Relaxed surfaces of Pt5HgZn4 (P4/mmm)

Miller indices refer to the conventional cell with roughly a = 2.9 Å, c = 35.5 Å. A slab's termination, or an adsorbate's site, needn't be the most stable one. Unless it was free, the lattice is the bulk crystal's, which may come from another functional.

A (001) slab (4 Hg, 20 Pt and 16 Zn atoms), relaxed in r2SCAN with the first 30 atoms held:
40
Lattice="4.0815 0 0 0 4.0815 0 0 0 49.8083" pbc="T T F"
Pt 2.041 0 13.35
Pt 0 2.041 13.35
Zn 0 0 15.004
Zn 2.041 2.041 15.004
Pt 2.041 0 16.717
Pt 0 2.041 16.717
Zn 0 0 18.422
Zn 2.041 2.041 18.422
Pt 2.041 0 20.134
Pt 0 2.041 20.134
Zn 0 0 21.841
Zn 2.041 2.041 21.841
Pt 2.041 0 23.55
Pt 0 2.041 23.55
Zn 0 0 25.259
Zn 2.041 2.041 25.259
Pt 2.041 0 26.968
Pt 0 2.041 26.968
Zn 0 0 28.677
Zn 2.041 2.041 28.677
Pt 2.041 0 30.386
Pt 0 2.041 30.386
Zn 0 0 32.095
Zn 2.041 2.041 32.095
Pt 2.041 0 33.802
Pt 0 2.041 33.802
Zn 0 0 35.515
Zn 2.041 2.041 35.515
Pt 2.041 0 37.22
Pt 0 2.041 37.22
Hg 0 0 7.304
Pt 2.041 0 9.21
Pt 0 2.041 9.21
Hg 0 0 11.242
Hg 2.041 2.041 11.228
Zn 2.041 2.041 38.934
Zn 0 0 38.954
Pt 2.041 0 40.56
Pt 0 2.041 40.56
Hg 2.041 2.041 42.524

A (001) slab (2 Hg, 10 Pt and 8 Zn atoms), relaxed in r2SCAN with the first 14 atoms held:
20
Lattice="2.8861 0 0 0 2.8861 0 0 0 47.6962" pbc="T T F"
Pt 1.443 1.443 13.35
Zn 0 0 15.004
Pt 1.443 1.443 16.717
Zn 0 0 18.422
Pt 1.443 1.443 20.134
Zn 0 0 21.841
Pt 1.443 1.443 23.55
Zn 0 0 25.259
Pt 1.443 1.443 26.968
Zn 0 0 28.677
Pt 1.443 1.443 30.386
Zn 0 0 32.095
Pt 1.443 1.443 33.802
Zn 0 0 35.515
Hg 0 0 7.063
Pt 1.443 1.443 9.185
Hg 0 0 11.235
Pt 1.443 1.443 37.2
Zn 0 0 38.966
Pt 1.443 1.443 40.549

A (1 0 10) slab (10 Hg, 50 Pt and 40 Zn atoms), relaxed in r2SCAN:
100
Lattice="2.8861 0 0 0 45.8199 0 0 0 23.964" pbc="T T F"
Hg 0 26.111 6.929
Zn 0 16.871 7.204
Zn 0 21.326 7.155
Zn 0 12.424 7.312
Pt 1.443 23.524 7.29
Hg 0 31.179 7.258
Zn 0 7.96 7.395
Pt 1.443 19.109 7.361
Zn 0 3.489 7.477
Pt 1.443 10.207 7.547
Pt 1.443 14.665 7.462
Pt 1.443 5.739 7.625
Pt 1.443 28.536 7.551
Zn 0 40.357 7.64
Zn 0 44.834 7.556
Pt 1.443 1.266 7.703
Zn 0 35.871 7.729
Pt 1.443 42.61 7.781
Pt 1.443 33.667 7.902
Pt 1.443 38.128 7.861
Pt 1.443 21.684 9.391
Pt 1.443 17.202 9.488
Zn 0 19.486 9.475
Hg 0 24.389 9.543
Pt 1.443 12.731 9.598
Zn 0 14.988 9.575
Zn 0 6.042 9.734
Pt 1.443 8.26 9.675
Zn 0 10.513 9.657
Zn 0 1.571 9.812
Pt 1.443 3.791 9.757
Pt 1.443 26.834 9.751
Hg 0 29.377 9.817
Pt 1.443 45.138 9.834
Pt 1.443 40.665 9.915
Zn 0 42.918 9.89
Zn 0 33.977 10.019
Pt 1.443 36.189 10
Zn 0 38.443 9.968
Pt 1.443 31.802 10.172
Zn 0 17.66 11.65
Pt 1.443 19.879 11.622
Pt 1.443 15.421 11.742
Pt 1.443 10.947 11.825
Zn 0 13.185 11.781
Hg 0 22.406 11.8
Zn 0 4.24 11.944
Pt 1.443 6.476 11.903
Zn 0 8.712 11.862
Pt 1.443 2.005 11.982
Pt 1.443 24.915 11.982
Zn 0 45.589 12.02
Pt 1.443 38.882 12.139
Zn 0 41.118 12.102
Pt 1.443 43.353 12.061
Hg 0 27.423 12.164
Pt 1.443 34.408 12.222
Zn 0 36.644 12.183
Pt 1.443 29.95 12.342
Zn 0 32.169 12.314
Pt 1.443 18.027 13.792
Zn 0 15.852 13.945
Pt 1.443 9.164 14.049
Zn 0 11.386 13.996
Pt 1.443 13.64 13.964
Pt 1.443 4.691 14.13
Zn 0 6.911 14.074
Hg 0 20.452 14.147
Pt 1.443 0.219 14.207
Zn 0 2.438 14.152
Pt 1.443 22.995 14.213
Zn 0 43.787 14.23
Zn 0 39.316 14.307
Pt 1.443 41.569 14.289
Hg 0 25.44 14.421
Zn 0 34.842 14.389
Pt 1.443 37.098 14.366
Zn 0 30.343 14.489
Pt 1.443 32.627 14.476
Pt 1.443 28.145 14.573
Pt 1.443 11.701 16.103
Pt 1.443 16.163 16.062
Pt 1.443 7.219 16.183
Zn 0 13.958 16.235
Pt 1.443 2.743 16.261
Zn 0 9.472 16.324
Pt 1.443 44.09 16.339
Zn 0 4.995 16.408
Pt 1.443 21.294 16.413
Pt 1.443 39.622 16.417
Zn 0 0.52 16.487
Pt 1.443 35.164 16.502
Pt 1.443 30.72 16.603
Zn 0 41.869 16.569
Hg 0 18.65 16.706
Pt 1.443 26.305 16.675
Zn 0 37.405 16.652
Zn 0 28.503 16.809
Zn 0 32.958 16.76
Hg 0 23.718 17.035
